Relaxed surfaces of YMgSn (I4/mmm)

Miller indices refer to the conventional cell with roughly a = 4.4 Å, c = 16.0 Å. A slab's termination, or an adsorbate's site, needn't be the most stable one. Unless it was free, the lattice is the bulk crystal's, which may come from another functional.

A (001) slab (4 Mg, 4 Sn and 4 Y atoms), relaxed in r2SCAN:
12
Lattice="4.3957 0 0 0 4.3957 0 0 0 28.5284" pbc="T T F"
Y 0 0 7.768
Sn 2.198 2.198 8.04
Mg 2.198 0 10.303
Mg 0 2.198 10.303
Sn 2.198 2.198 12.451
Y 0 0 12.925
Y 2.198 2.198 15.603
Sn 0 0 16.077
Mg 2.198 0 18.225
Mg 0 2.198 18.225
Sn 0 0 20.488
Y 2.198 2.198 20.761

A (112) slab (10 Mg, 10 Sn and 10 Y atoms), relaxed in r2SCAN:
30
Lattice="6.2164 0 0 0 8.5309 0 0 0 28.2017" pbc="T T F"
Sn 0 0.717 7.488
Y 3.108 1.335 7.957
Mg 1.526 6.854 8.368
Mg 4.69 6.854 8.368
Sn 3.108 4.34 8.698
Y 0 3.576 8.878
Sn 3.108 8.248 10.558
Y 0 0.212 10.764
Mg 1.556 5.69 11.197
Mg 4.66 5.69 11.197
Y 3.108 2.685 11.656
Sn 0 3.142 11.876
Sn 0 7.137 13.467
Y 3.108 7.594 13.629
Mg 1.554 4.567 14.101
Mg 4.662 4.567 14.101
Y 0 1.541 14.573
Sn 3.108 1.998 14.735
Sn 3.108 5.992 16.326
Y 0 6.449 16.545
Mg 1.552 3.445 17.005
Mg 4.664 3.445 17.005
Y 3.108 0.391 17.438
Sn 0 0.886 17.644
Y 3.108 5.559 19.324
Sn 0 4.795 19.504
Mg 1.582 2.281 19.834
Mg 4.634 2.281 19.834
Y 0 7.799 20.245
Sn 3.108 8.418 20.714

A (110) slab (10 Mg, 10 Sn and 10 Y atoms), relaxed in r2SCAN with the first 12 atoms held:
30
Lattice="6.2164 0 0 -3.1082 7.9445 0 0 0 29.2869" pbc="T T F"
Mg 1.554 0 12.312
Mg 4.662 0 12.312
Sn 3.108 2.156 13.866
Y 0 2.642 13.866
Y 3.108 5.303 13.866
Sn 0 5.789 13.866
Mg 1.554 0 15.42
Mg 4.662 0 15.42
Sn 0 2.156 16.975
Y 3.108 2.642 16.975
Y 0 5.303 16.975
Sn 3.108 5.789 16.975
Sn 3.108 2.161 7.632
Sn 0 5.784 7.632
Y 0 2.737 7.771
Y 3.108 5.207 7.771
Mg 1.596 0 9.091
Mg 4.621 0 9.091
Sn 0 2.109 10.784
Y 3.108 2.661 10.753
Y 0 5.283 10.753
Sn 3.108 5.836 10.784
Mg 1.573 0 18.502
Mg 4.643 0 18.502
Y 0 2.655 19.993
Y 3.108 5.289 19.993
Sn 3.108 2.145 20.298
Sn 0 5.8 20.298
Mg 1.484 0 21.502
Mg 4.732 0 21.502
